Relaxed structures from a DFT study of Ti(CH3NCH2)(N(CH3)2) adsorbed on Si/Ti-terminated C54-TiSi2(131) (axes a < b < c)

They can include metastable forms and reference structures, such as a clean host or a free molecule. Learned potentials proposed many of the starting structures, and made any amorphous part.

A slab (C4H11N2Si48Ti25), relaxed in rev-vdW-DF2 with the first 36 atoms held:
90
Lattice="11.2998 0 0 -0.3276 9.7828 0 0 0 25" pbc="T T F"
Ti 2.534 0.134 6.02
Si -0.004 1.211 6
Si 8.731 2.317 6.04
Ti 6.192 3.394 6.02
Si 3.653 4.472 6
Si 1.088 5.578 6.04
Ti 9.849 6.655 6.02
Si 7.311 7.733 6
Si 4.746 8.839 6.04
Si 6.667 0.95 6.575
Si 4.103 2.057 6.615
Ti 1.564 3.134 6.596
Si 10.325 4.211 6.575
Si 7.76 5.317 6.615
Ti 5.221 6.395 6.596
Si 2.682 7.472 6.575
Si 0.117 8.578 6.615
Ti 8.879 9.656 6.596
Si 4.083 0.167 8.302
Si 1.518 1.274 8.342
Ti 10.279 2.351 8.322
Si 7.74 3.428 8.302
Si 5.175 4.535 8.342
Ti 2.636 5.612 8.322
Si 0.098 6.689 8.302
Si 8.832 7.796 8.342
Ti 6.294 8.873 8.322
Si 8.189 1.013 8.918
Ti 5.651 2.09 8.898
Si 3.112 3.168 8.878
Si 0.547 4.274 8.918
Ti 9.308 5.351 8.898
Si 6.769 6.428 8.878
Si 4.204 7.535 8.918
Ti 1.666 8.612 8.898
Si 10.427 9.69 8.878
Si 0.516 2.386 10.621
Si 4.177 5.633 10.608
Si 1.628 6.755 10.643
Si 7.819 8.916 10.617
Si 5.589 0.261 10.686
Ti 3.05 1.329 10.67
Si 9.249 3.53 10.693
Ti 6.703 4.592 10.688
Ti 10.361 7.861 10.685
Ti 9.73 1.047 11.209
Si 7.225 2.148 11.172
Ti 2.091 4.29 11.215
Si 10.881 5.421 11.205
Ti 5.74 7.558 11.188
Si 3.237 8.659 11.186
Si 4.606 3.255 11.282
Si 8.272 6.527 11.293
Si 0.64 9.774 11.292
Ti 7.109 0.29 12.887
Si 4.661 1.273 12.896
Ti 10.79 3.548 12.885
Ti 3.153 6.765 12.857
Si 0.71 7.78 12.877
Si 1.98 2.456 13.007
Si 8.34 4.574 12.953
Si 5.622 5.729 12.973
Si 9.277 9.028 13.001
Ti 6.205 3.26 13.44
Si 7.217 7.586 13.444
Si 11.209 1.106 13.515
Si 8.711 2.134 13.504
Si 3.627 4.292 13.507
Si 1.137 5.335 13.517
Si 4.767 8.586 13.486
Ti 9.849 6.606 13.605
Ti 2.198 9.736 13.617
Ti -0.178 8.845 15.088
N 1.759 9.46 15.623
N 9.98 7.201 15.664
H 2.96 7.705 15.75
H 9.275 9.216 16.032
H -0.11 5.511 16.087
H 8.02 7.999 16.075
H 1.125 1.503 16.216
C 9.082 8.142 16.342
C 1.146 0.426 16.399
C 2.402 8.387 16.404
C 10.437 6.139 16.583
H 9.594 5.492 16.882
H 1.655 7.791 16.973
H 3.095 8.827 17.141
H 9.204 8.109 17.437
H 1.138 0.172 17.471
H 10.881 6.564 17.505

A slab (C4H11N2Si48Ti25), relaxed in rev-vdW-DF2 with the first 36 atoms held:
90
Lattice="11.2998 0 0 -0.3276 9.7828 0 0 0 25" pbc="T T F"
Ti 2.534 0.134 6.02
Si -0.004 1.211 6
Si 8.731 2.317 6.04
Ti 6.192 3.394 6.02
Si 3.653 4.472 6
Si 1.088 5.578 6.04
Ti 9.849 6.655 6.02
Si 7.311 7.733 6
Si 4.746 8.839 6.04
Si 6.667 0.95 6.575
Si 4.103 2.057 6.615
Ti 1.564 3.134 6.596
Si 10.325 4.211 6.575
Si 7.76 5.317 6.615
Ti 5.221 6.395 6.596
Si 2.682 7.472 6.575
Si 0.117 8.578 6.615
Ti 8.879 9.656 6.596
Si 4.083 0.167 8.302
Si 1.518 1.274 8.342
Ti 10.279 2.351 8.322
Si 7.74 3.428 8.302
Si 5.175 4.535 8.342
Ti 2.636 5.612 8.322
Si 0.098 6.689 8.302
Si 8.832 7.796 8.342
Ti 6.294 8.873 8.322
Si 8.189 1.013 8.918
Ti 5.651 2.09 8.898
Si 3.112 3.168 8.878
Si 0.547 4.274 8.918
Ti 9.308 5.351 8.898
Si 6.769 6.428 8.878
Si 4.204 7.535 8.918
Ti 1.666 8.612 8.898
Si 10.427 9.69 8.878
Si 5.615 0.234 10.641
Si 0.505 2.395 10.619
Si 4.172 5.644 10.617
Si 7.837 8.896 10.61
Ti 3.045 1.337 10.68
Si 9.247 3.518 10.683
Ti 6.706 4.586 10.664
Si 1.604 6.791 10.694
Ti 10.361 7.855 10.687
Ti 9.723 1.037 11.193
Si 7.22 2.139 11.188
Ti 2.088 4.31 11.223
Si 10.881 5.408 11.171
Ti 5.75 7.551 11.204
Si 3.245 8.676 11.199
Si 0.956 0.006 11.296
Si 4.624 3.249 11.3
Si 8.264 6.515 11.279
Ti 7.138 0.243 12.853
Si 4.696 1.253 12.872
Ti 10.765 3.544 12.886
Si 8.321 4.525 12.893
Ti 3.144 6.802 12.885
Si 1.972 2.496 12.993
Si 5.628 5.712 12.975
Si 0.692 7.833 12.954
Si 9.291 8.993 12.987
Ti 9.856 6.518 13.439
Si 11.202 1.067 13.465
Si 8.753 2.062 13.504
Si 1.045 5.405 13.491
Si 7.284 7.546 13.495
Si 4.806 8.578 13.512
Ti 2.552 0.085 13.618
Ti 6.205 3.221 13.594
Si 3.565 4.371 13.566
Ti 3.806 2.295 15.081
N 2.57 0.629 15.598
N 5.701 2.9 15.662
H 5.981 0.794 15.866
H 1.122 2.192 15.889
H 5.46 4.994 15.953
H 3.305 8.609 16.015
C 2.095 1.817 16.232
C 6.246 1.733 16.385
H 7.351 1.762 16.425
C 5.895 4.124 16.466
C 2.737 9.388 16.542
H 6.97 4.32 16.631
H 1.881 8.919 17.054
H 3.719 0.051 17.316
H 2.196 1.816 17.33
H 5.863 1.694 17.424
H 5.418 4.028 17.46

A slab (C4H11N2Si48Ti25), relaxed in rev-vdW-DF2 with the first 36 atoms held:
90
Lattice="11.2998 0 0 -0.3276 9.7828 0 0 0 25" pbc="T T F"
Ti 2.534 0.134 6.02
Si -0.004 1.211 6
Si 8.731 2.317 6.04
Ti 6.192 3.394 6.02
Si 3.653 4.472 6
Si 1.088 5.578 6.04
Ti 9.849 6.655 6.02
Si 7.311 7.733 6
Si 4.746 8.839 6.04
Si 6.667 0.95 6.575
Si 4.103 2.057 6.615
Ti 1.564 3.134 6.596
Si 10.325 4.211 6.575
Si 7.76 5.317 6.615
Ti 5.221 6.395 6.596
Si 2.682 7.472 6.575
Si 0.117 8.578 6.615
Ti 8.879 9.656 6.596
Si 4.083 0.167 8.302
Si 1.518 1.274 8.342
Ti 10.279 2.351 8.322
Si 7.74 3.428 8.302
Si 5.175 4.535 8.342
Ti 2.636 5.612 8.322
Si 0.098 6.689 8.302
Si 8.832 7.796 8.342
Ti 6.294 8.873 8.322
Si 8.189 1.013 8.918
Ti 5.651 2.09 8.898
Si 3.112 3.168 8.878
Si 0.547 4.274 8.918
Ti 9.308 5.351 8.898
Si 6.769 6.428 8.878
Si 4.204 7.535 8.918
Ti 1.666 8.612 8.898
Si 10.427 9.69 8.878
Si 0.523 2.374 10.607
Si 9.274 3.495 10.642
Si 4.158 5.657 10.62
Si 7.829 8.907 10.62
Si 5.594 0.268 10.693
Ti 3.045 1.335 10.688
Ti 6.7 4.6 10.691
Si 1.602 6.784 10.686
Ti 10.361 7.853 10.673
Ti 9.739 1.029 11.201
Si 7.231 2.16 11.201
Ti 2.08 4.298 11.184
Si 10.875 5.404 11.184
Ti 5.742 7.566 11.214
Si 3.241 8.671 11.169
Si 4.611 3.267 11.292
Si 8.272 6.514 11.313
Si 0.624 9.775 11.279
Ti 10.806 3.507 12.847
Ti 7.136 0.296 12.887
Si 4.684 1.312 12.947
Si 8.369 4.503 12.868
Ti 3.126 6.816 12.887
Si 0.677 7.792 12.906
Si 1.993 2.48 12.995
Si 5.61 5.757 13.025
Si 9.293 8.992 13.002
Ti 2.551 0 13.436
Si -0.025 1.035 13.494
Si 8.81 2.056 13.528
Si 3.549 4.353 13.464
Si 1.118 5.328 13.491
Si 7.235 7.648 13.518
Si 4.722 8.667 13.494
Ti 6.239 3.323 13.582
Ti 9.853 6.477 13.6
Ti 7.399 5.588 15.077
H 5.289 3.445 15.477
N 9.367 6.035 15.61
H 10.181 4.082 15.726
C 6.355 3.746 15.755
H 6.873 2.858 16.177
H 7.82 7.352 16.331
H 9.411 8.091 16.258
C 10.063 4.971 16.361
N 6.431 4.92 16.547
C 8.918 7.131 16.481
H 11.072 5.296 16.671
H 9.488 4.682 17.261
H 9.049 6.883 17.546
C 6.033 4.918 17.931
H 4.942 4.766 18.03
H 6.288 5.88 18.399
H 6.535 4.106 18.492

A slab (C4H11N2Si48Ti25), relaxed in rev-vdW-DF2 with the first 36 atoms held:
90
Lattice="11.2998 0 0 -0.3276 9.7828 0 0 0 25" pbc="T T F"
Ti 2.534 0.134 6.02
Si -0.004 1.211 6
Si 8.731 2.317 6.04
Ti 6.192 3.394 6.02
Si 3.653 4.472 6
Si 1.088 5.578 6.04
Ti 9.849 6.655 6.02
Si 7.311 7.733 6
Si 4.746 8.839 6.04
Si 6.667 0.95 6.575
Si 4.103 2.057 6.615
Ti 1.564 3.134 6.596
Si 10.325 4.211 6.575
Si 7.76 5.317 6.615
Ti 5.221 6.395 6.596
Si 2.682 7.472 6.575
Si 0.117 8.578 6.615
Ti 8.879 9.656 6.596
Si 4.083 0.167 8.302
Si 1.518 1.274 8.342
Ti 10.279 2.351 8.322
Si 7.74 3.428 8.302
Si 5.175 4.535 8.342
Ti 2.636 5.612 8.322
Si 0.098 6.689 8.302
Si 8.832 7.796 8.342
Ti 6.294 8.873 8.322
Si 8.189 1.013 8.918
Ti 5.651 2.09 8.898
Si 3.112 3.168 8.878
Si 0.547 4.274 8.918
Ti 9.308 5.351 8.898
Si 6.769 6.428 8.878
Si 4.204 7.535 8.918
Ti 1.666 8.612 8.898
Si 10.427 9.69 8.878
Si 5.614 0.234 10.643
Si 0.503 2.394 10.618
Si 4.173 5.645 10.618
Si 7.837 8.895 10.61
Ti 3.044 1.337 10.682
Si 9.247 3.521 10.685
Ti 6.705 4.589 10.67
Si 1.606 6.792 10.694
Ti 10.361 7.855 10.688
Ti 9.723 1.037 11.191
Si 7.222 2.14 11.186
Ti 2.086 4.309 11.213
Si 10.882 5.409 11.171
Ti 5.751 7.55 11.205
Si 3.243 8.677 11.198
Si 0.955 0.005 11.297
Si 4.623 3.248 11.298
Si 8.266 6.514 11.279
Ti 7.139 0.244 12.851
Si 4.695 1.253 12.885
Ti 10.766 3.547 12.885
Si 8.321 4.528 12.901
Ti 3.148 6.807 12.885
Si 1.968 2.499 12.996
Si 5.637 5.72 12.994
Si 0.696 7.835 12.955
Si 9.293 8.994 12.987
Ti 9.862 6.519 13.44
Si 11.198 1.071 13.468
Si 8.754 2.062 13.498
Si 3.565 4.367 13.519
Si 1.058 5.401 13.495
Si 7.288 7.554 13.498
Si 4.809 8.583 13.512
Ti 2.55 0.09 13.618
Ti 6.197 3.222 13.592
Ti 3.771 2.333 15.094
N 2.565 0.633 15.599
N 5.709 2.919 15.624
H 6.599 0.998 15.79
H 1.126 2.192 15.915
H 5.267 4.971 16.038
H 3.34 8.626 15.973
C 2.083 1.792 16.276
C 6.299 1.835 16.434
C 5.149 3.972 16.477
C 2.76 9.384 16.518
H 4.032 3.831 16.653
H 7.195 2.194 16.971
H 1.917 8.89 17.029
H 5.587 1.454 17.198
H 3.74 0.044 17.296
H 2.144 1.74 17.373
H 5.587 3.952 17.488

A slab (C4H11N2Si48Ti25), relaxed in rev-vdW-DF2 with the first 36 atoms held:
90
Lattice="11.2998 0 0 -0.3276 9.7828 0 0 0 25" pbc="T T F"
Ti 2.534 0.134 6.02
Si -0.004 1.211 6
Si 8.731 2.317 6.04
Ti 6.192 3.394 6.02
Si 3.653 4.472 6
Si 1.088 5.578 6.04
Ti 9.849 6.655 6.02
Si 7.311 7.733 6
Si 4.746 8.839 6.04
Si 6.667 0.95 6.575
Si 4.103 2.057 6.615
Ti 1.564 3.134 6.596
Si 10.325 4.211 6.575
Si 7.76 5.317 6.615
Ti 5.221 6.395 6.596
Si 2.682 7.472 6.575
Si 0.117 8.578 6.615
Ti 8.879 9.656 6.596
Si 4.083 0.167 8.302
Si 1.518 1.274 8.342
Ti 10.279 2.351 8.322
Si 7.74 3.428 8.302
Si 5.175 4.535 8.342
Ti 2.636 5.612 8.322
Si 0.098 6.689 8.302
Si 8.832 7.796 8.342
Ti 6.294 8.873 8.322
Si 8.189 1.013 8.918
Ti 5.651 2.09 8.898
Si 3.112 3.168 8.878
Si 0.547 4.274 8.918
Ti 9.308 5.351 8.898
Si 6.769 6.428 8.878
Si 4.204 7.535 8.918
Ti 1.666 8.612 8.898
Si 10.427 9.69 8.878
Si 5.615 0.235 10.645
Si 0.504 2.395 10.617
Si 4.171 5.645 10.62
Si 7.835 8.898 10.608
Ti 3.047 1.34 10.682
Si 9.248 3.521 10.685
Ti 6.706 4.587 10.672
Si 1.605 6.791 10.694
Ti 10.36 7.856 10.688
Ti 9.724 1.037 11.189
Si 7.225 2.136 11.186
Ti 2.086 4.308 11.219
Si 10.882 5.411 11.171
Ti 5.75 7.551 11.203
Si 3.241 8.683 11.202
Si 0.959 0.006 11.289
Si 4.622 3.249 11.299
Si 8.263 6.518 11.28
Ti 7.144 0.247 12.863
Si 4.707 1.253 12.877
Ti 10.77 3.551 12.884
Si 8.329 4.528 12.894
Ti 3.144 6.815 12.884
Si 1.959 2.495 12.997
Si 5.62 5.721 12.987
Si 0.695 7.84 12.952
Si 9.286 8.992 12.974
Si 11.197 1.071 13.447
Ti 9.858 6.523 13.438
Si 8.754 2.069 13.505
Si 1.055 5.409 13.498
Si 7.275 7.545 13.5
Si 4.803 8.595 13.503
Ti 2.551 0.076 13.613
Ti 6.189 3.219 13.584
Si 3.565 4.389 13.557
Ti 3.827 2.342 15.088
H 6.245 4.115 15.514
N 2.728 0.638 15.647
C 5.81 3.091 15.77
H 1.915 2.618 15.952
H 0.749 1.339 16.129
H 3.741 8.838 16.087
H 6.62 2.458 16.183
C 1.813 1.553 16.333
N 4.634 3.173 16.563
C 2.98 9.445 16.593
H 2.2 8.764 16.978
H 1.994 1.577 17.419
H 3.778 0.177 17.452
H 4.897 4.925 17.7
C 4.627 3.859 17.829
H 3.625 3.808 18.281
H 5.354 3.412 18.532
